Relaxed structures from a DFT study of Si on Ga's site in GaP (F-43m)

They can include metastable forms, forms that only their symmetry keeps from distorting, and reference structures, such as a clean host or a free molecule. Many lattices were held, and may come from another functional. Learned potentials proposed many of the starting structures, and made any amorphous part.

A supercell with the defect (107 Ga, 108 P and 1 Si atoms, charge +1), relaxed in r2SCAN:
216
Lattice="0 0 16.3558 0 16.3559 0 -16.3559 0 0" pbc="T T T"
Ga -10.893 0 0
Ga -5.463 0 0
Si 0 0 0
Ga -8.178 2.728 0
Ga -2.724 2.724 0.028
Ga -5.445 5.446 0.002
Ga 0 5.463 0
Ga -13.628 8.178 0
Ga -8.178 8.178 0
Ga -2.728 8.178 0
Ga -10.91 10.911 0.002
Ga 0 10.893 0
Ga -13.631 13.631 0.029
Ga -8.178 13.629 0
P -15.039 1.316 1.317
P -1.316 15.039 1.317
P -9.539 1.364 1.364
P -4.099 1.364 1.363
P -12.283 4.073 1.362
P -6.816 4.089 1.362
P -1.364 4.099 1.363
P -14.992 6.817 1.364
P -9.545 6.811 1.361
P -4.089 6.816 1.362
P -12.266 9.54 1.362
P -6.811 9.545 1.361
P -1.363 9.539 1.364
P -14.992 12.257 1.364
P -9.54 12.267 1.362
P -4.073 12.283 1.362
P -12.257 14.992 1.364
P -6.817 14.992 1.364
Ga -8.178 0 2.728
Ga -2.724 0.029 2.724
Ga -10.904 2.724 2.724
Ga -5.46 2.733 2.733
Ga -0.028 2.724 2.724
Ga -13.632 5.452 2.724
Ga -8.18 5.453 2.726
Ga -2.733 5.46 2.733
Ga -10.903 8.176 2.726
Ga -5.453 8.18 2.726
Ga 0 8.178 2.728
Ga -13.623 10.896 2.733
Ga -8.176 10.903 2.726
Ga -2.724 10.904 2.724
Ga -16.327 13.631 2.725
Ga -10.896 13.623 2.733
Ga -5.452 13.632 2.724
Ga -13.631 16.327 2.725
P -12.282 1.362 4.073
P -6.816 1.362 4.089
P -1.364 1.364 4.099
P -14.994 4.073 4.073
P -9.544 4.087 4.087
P -4.091 4.091 4.091
P -12.269 6.812 4.087
P -6.816 6.816 4.088
P -1.362 6.816 4.089
P -14.993 9.54 4.089
P -9.54 9.54 4.088
P -4.087 9.544 4.087
P -12.265 12.265 4.091
P -6.812 12.269 4.087
P -1.362 12.282 4.073
P -14.992 14.992 4.099
P -9.54 14.993 4.089
P -4.073 14.994 4.073
Ga -5.445 0.002 5.445
Ga -0.002 5.445 5.445
Ga -16.354 10.911 5.445
Ga -10.91 16.354 5.445
Ga 0 0 5.463
Ga -13.632 2.724 5.452
Ga -8.18 2.726 5.453
Ga -2.733 2.733 5.459
Ga -10.904 5.452 5.452
Ga -5.455 5.455 5.455
Ga -13.63 8.176 5.453
Ga -8.178 8.178 5.453
Ga -2.726 8.18 5.453
Ga -10.901 10.901 5.455
Ga -5.452 10.904 5.452
Ga -13.623 13.623 5.46
Ga -8.176 13.63 5.453
Ga -2.724 13.632 5.452
P -14.992 1.364 6.817
P -9.545 1.361 6.811
P -4.089 1.362 6.815
P -12.269 4.087 6.812
P -6.816 4.088 6.815
P -1.362 4.089 6.815
P -14.994 6.811 6.811
P -9.541 6.815 6.814
P -4.088 6.816 6.815
P -12.268 9.54 6.816
P -6.815 9.542 6.814
P -1.361 9.545 6.811
P -14.993 12.266 6.816
P -9.54 12.268 6.816
P -4.087 12.269 6.812
P -12.266 14.993 6.816
P -6.811 14.995 6.811
P -1.363 14.992 6.817
Ga -13.628 0 8.178
Ga -8.178 0 8.178
Ga -2.728 0 8.178
Ga -10.903 2.726 8.176
Ga -5.453 2.726 8.179
Ga 0 2.728 8.178
Ga -13.63 5.453 8.176
Ga -8.178 5.453 8.178
Ga -2.726 5.453 8.179
Ga -10.903 8.178 8.178
Ga -5.453 8.178 8.178
Ga 0 8.178 8.178
Ga -13.63 10.903 8.18
Ga -8.178 10.903 8.178
Ga -2.726 10.903 8.176
Ga -10.903 13.63 8.18
Ga -5.453 13.63 8.176
Ga 0 13.628 8.178
P -12.267 1.362 9.54
P -6.811 1.361 9.545
P -1.364 1.364 9.539
P -14.994 4.089 9.54
P -9.54 4.088 9.54
P -4.087 4.087 9.543
P -12.268 6.816 9.54
P -6.815 6.815 9.541
P -1.361 6.811 9.545
P -14.995 9.545 9.545
P -9.541 9.542 9.541
P -4.088 9.541 9.54
P -12.269 12.269 9.544
P -6.816 12.268 9.54
P -1.362 12.267 9.54
P -14.992 14.992 9.539
P -9.545 14.995 9.545
P -4.089 14.994 9.54
Ga -10.911 0.002 10.911
Ga 0 0 10.893
Ga -13.623 2.733 10.896
Ga -8.176 2.726 10.903
Ga -2.724 2.724 10.904
Ga -16.354 5.445 10.91
Ga -10.901 5.455 10.901
Ga -5.452 5.452 10.904
Ga -13.63 8.18 10.903
Ga -8.178 8.178 10.903
Ga -2.726 8.177 10.903
Ga -10.904 10.904 10.904
Ga -5.455 10.901 10.901
Ga -0.002 10.911 10.911
Ga -13.632 13.632 10.904
Ga -8.18 13.63 10.903
Ga -2.733 13.624 10.896
Ga -5.445 16.354 10.91
P -14.992 1.364 12.257
P -9.54 1.362 12.267
P -4.074 1.363 12.282
P -12.265 4.091 12.265
P -6.813 4.087 12.268
P -1.363 4.074 12.282
P -14.994 6.816 12.267
P -9.54 6.816 12.268
P -4.087 6.813 12.268
P -12.269 9.544 12.269
P -6.816 9.541 12.268
P -1.362 9.541 12.266
P -14.994 12.283 12.283
P -9.544 12.269 12.269
P -4.091 12.265 12.265
P -12.283 14.994 12.283
P -6.816 14.994 12.267
P -1.364 14.993 12.257
Ga -13.632 0.029 13.632
Ga -8.178 0 13.628
Ga -16.328 2.725 13.631
Ga -10.897 2.733 13.623
Ga -5.452 2.724 13.631
Ga -13.623 5.46 13.623
Ga -8.176 5.453 13.63
Ga -2.724 5.452 13.631
Ga -10.903 8.18 13.63
Ga -5.453 8.177 13.63
Ga 0 8.178 13.628
Ga -13.632 10.904 13.632
Ga -8.18 10.903 13.63
Ga -2.733 10.897 13.623
Ga -10.904 13.632 13.632
Ga -5.46 13.623 13.623
Ga -0.029 13.632 13.632
Ga -2.724 16.328 13.631
P -1.316 1.317 15.039
P -12.257 1.364 14.992
P -6.817 1.364 14.992
P -14.992 4.099 14.992
P -9.54 4.089 14.993
P -4.074 4.074 14.993
P -12.267 6.816 14.993
P -6.811 6.811 14.994
P -1.364 6.817 14.992
P -14.992 9.539 14.992
P -9.545 9.545 14.995
P -4.089 9.541 14.993
P -12.282 12.283 14.994
P -6.816 12.267 14.994
P -1.363 12.257 14.992
P -15.039 15.039 15.04
P -9.539 14.992 14.992
P -4.099 14.993 14.992
Ga -13.632 2.724 16.327
Ga -2.724 13.632 16.327
Ga -10.911 5.445 16.354
Ga -5.445 10.911 16.354
